Relaxed structures from a DFT study of CH3NC(CH3)(O)NCH3 adsorbed on Ir(111)

They can include metastable forms and reference structures, such as a clean host or a free molecule. Learned potentials proposed many of the starting structures, and made any amorphous part.

A slab (C4H9Ir96N2O), relaxed in rev-vdW-DF2 with the first 64 atoms held:
112
Lattice="10.9144 0 0 -5.4572 9.4522 0 0 0 30" pbc="T T F"
Ir 1.364 0.788 6
Ir 4.093 0.788 6
Ir 6.822 0.788 6
Ir 9.55 0.788 6
Ir 0 3.151 6
Ir 2.729 3.151 6
Ir 5.457 3.151 6
Ir 8.186 3.151 6
Ir -1.364 5.514 6
Ir 1.364 5.514 6
Ir 4.093 5.514 6
Ir 6.822 5.514 6
Ir -2.729 7.877 6
Ir 0 7.877 6
Ir 2.729 7.877 6
Ir 5.457 7.877 6
Ir 0 0 8.228
Ir 2.729 0 8.228
Ir 5.457 0 8.228
Ir 8.186 0 8.228
Ir -1.364 2.363 8.228
Ir 1.364 2.363 8.228
Ir 4.093 2.363 8.228
Ir 6.822 2.363 8.228
Ir -2.729 4.726 8.228
Ir 0 4.726 8.228
Ir 2.729 4.726 8.228
Ir 5.457 4.726 8.228
Ir -4.093 7.089 8.228
Ir -1.364 7.089 8.228
Ir 1.364 7.089 8.228
Ir 4.093 7.089 8.228
Ir 0 1.575 10.456
Ir 2.729 1.575 10.456
Ir 5.457 1.575 10.456
Ir 8.186 1.575 10.456
Ir -1.364 3.938 10.456
Ir 1.364 3.938 10.456
Ir 4.093 3.938 10.456
Ir 6.822 3.938 10.456
Ir -2.729 6.301 10.456
Ir 0 6.301 10.456
Ir 2.729 6.301 10.456
Ir 5.457 6.301 10.456
Ir -4.093 8.665 10.456
Ir -1.364 8.665 10.456
Ir 1.364 8.665 10.456
Ir 4.093 8.665 10.456
Ir 1.364 0.788 12.684
Ir 4.093 0.788 12.684
Ir 6.822 0.788 12.684
Ir 9.55 0.788 12.684
Ir 0 3.151 12.684
Ir 2.729 3.151 12.684
Ir 5.457 3.151 12.684
Ir 8.186 3.151 12.684
Ir -1.364 5.514 12.684
Ir 1.364 5.514 12.684
Ir 4.093 5.514 12.684
Ir 6.822 5.514 12.684
Ir -2.729 7.877 12.684
Ir 0 7.877 12.684
Ir 2.729 7.877 12.684
Ir 5.457 7.877 12.684
Ir 8.189 0.001 14.89
Ir 1.387 2.339 14.932
Ir 4.08 2.338 14.934
Ir -1.349 2.355 14.89
Ir 6.815 2.354 14.888
Ir -2.724 4.736 14.886
Ir 0.002 4.725 14.892
Ir 2.734 4.72 14.893
Ir 5.463 4.724 14.888
Ir -4.079 7.121 14.936
Ir -1.362 7.12 14.934
Ir 1.367 7.089 14.894
Ir 4.101 7.089 14.893
Ir -5.429 9.439 14.93
Ir -2.725 9.449 14.92
Ir -0.02 9.436 14.932
Ir -0.036 1.595 17.07
Ir 2.736 1.596 17.136
Ir 5.511 1.59 17.068
Ir 8.194 1.575 17.075
Ir -1.357 3.929 17.075
Ir 4.112 3.949 17.076
Ir 6.833 3.93 17.077
Ir 1.369 3.95 17.075
Ir -2.715 6.243 17.07
Ir 0.028 6.268 17.074
Ir 2.741 6.29 17.083
Ir 5.453 6.271 17.07
Ir 1.405 8.654 17.074
Ir 4.078 8.653 17.074
Ir -4.12 8.633 17.219
Ir -1.313 8.629 17.216
O 2.747 1.369 19.107
N -3.883 8.772 19.154
N -1.541 8.774 19.155
C 2.747 0.093 19.647
H 5.487 7.44 19.598
H 0.022 7.465 19.598
C -4.552 7.886 20.089
C -0.857 7.903 20.092
H -3.889 7.057 20.408
H -1.507 7.066 20.419
H 6.025 8.433 20.985
H -0.521 8.458 20.983
C 2.744 0.302 21.163
H 1.854 0.888 21.422
H 3.631 0.894 21.424
H -2.711 8.822 21.739

A slab (C4H9Ir96N2O), relaxed in rev-vdW-DF2 with the first 64 atoms held:
112
Lattice="10.9144 0 0 -5.4572 9.4522 0 0 0 30" pbc="T T F"
Ir 1.364 0.788 6
Ir 4.093 0.788 6
Ir 6.822 0.788 6
Ir 9.55 0.788 6
Ir 0 3.151 6
Ir 2.729 3.151 6
Ir 5.457 3.151 6
Ir 8.186 3.151 6
Ir -1.364 5.514 6
Ir 1.364 5.514 6
Ir 4.093 5.514 6
Ir 6.822 5.514 6
Ir -2.729 7.877 6
Ir 0 7.877 6
Ir 2.729 7.877 6
Ir 5.457 7.877 6
Ir 0 0 8.228
Ir 2.729 0 8.228
Ir 5.457 0 8.228
Ir 8.186 0 8.228
Ir -1.364 2.363 8.228
Ir 1.364 2.363 8.228
Ir 4.093 2.363 8.228
Ir 6.822 2.363 8.228
Ir -2.729 4.726 8.228
Ir 0 4.726 8.228
Ir 2.729 4.726 8.228
Ir 5.457 4.726 8.228
Ir -4.093 7.089 8.228
Ir -1.364 7.089 8.228
Ir 1.364 7.089 8.228
Ir 4.093 7.089 8.228
Ir 0 1.575 10.456
Ir 2.729 1.575 10.456
Ir 5.457 1.575 10.456
Ir 8.186 1.575 10.456
Ir -1.364 3.938 10.456
Ir 1.364 3.938 10.456
Ir 4.093 3.938 10.456
Ir 6.822 3.938 10.456
Ir -2.729 6.301 10.456
Ir 0 6.301 10.456
Ir 2.729 6.301 10.456
Ir 5.457 6.301 10.456
Ir -4.093 8.665 10.456
Ir -1.364 8.665 10.456
Ir 1.364 8.665 10.456
Ir 4.093 8.665 10.456
Ir 1.364 0.788 12.684
Ir 4.093 0.788 12.684
Ir 6.822 0.788 12.684
Ir 9.55 0.788 12.684
Ir 0 3.151 12.684
Ir 2.729 3.151 12.684
Ir 5.457 3.151 12.684
Ir 8.186 3.151 12.684
Ir -1.364 5.514 12.684
Ir 1.364 5.514 12.684
Ir 4.093 5.514 12.684
Ir 6.822 5.514 12.684
Ir -2.729 7.877 12.684
Ir 0 7.877 12.684
Ir 2.729 7.877 12.684
Ir 5.457 7.877 12.684
Ir 8.182 0.047 14.936
Ir -1.366 2.369 14.919
Ir 1.366 2.358 14.89
Ir 4.095 2.365 14.886
Ir 6.821 2.383 14.923
Ir -2.719 4.713 14.909
Ir 0.002 4.724 14.894
Ir 2.735 4.737 14.883
Ir 5.491 4.711 14.932
Ir -4.08 7.07 14.908
Ir -1.39 7.068 14.934
Ir 1.358 7.096 14.883
Ir 4.094 7.098 14.894
Ir -2.731 9.437 14.894
Ir -0.005 9.449 14.898
Ir 5.455 9.448 14.894
Ir 5.399 1.546 17.048
Ir 5.401 6.325 17.048
Ir 0.043 1.532 17.074
Ir 2.728 1.556 17.075
Ir -1.243 3.909 17.052
Ir 1.417 3.936 17.062
Ir 4.057 3.931 17.08
Ir 0.032 6.313 17.068
Ir 2.72 6.307 17.074
Ir -1.377 8.632 17.085
Ir -4.088 8.656 17.085
Ir 1.365 8.654 17.073
Ir 4.086 8.68 17.084
Ir 8.192 1.583 17.195
Ir -2.698 6.251 17.2
Ir 6.733 3.931 17.35
N 7.542 2.751 18.885
N 7.54 5.109 18.88
O -1.295 3.913 19.056
H 6.039 1.324 19.338
H 6.041 6.539 19.335
C 8.367 3.923 19.511
C 6.652 2.082 19.854
C 6.666 5.791 19.853
H 5.971 2.795 20.344
H 5.997 5.083 20.366
H 7.261 1.56 20.609
H -3.629 6.329 20.589
C 8.433 3.931 21.034
H 9.002 3.045 21.344
H -1.91 4.819 21.334
H 7.464 3.935 21.542
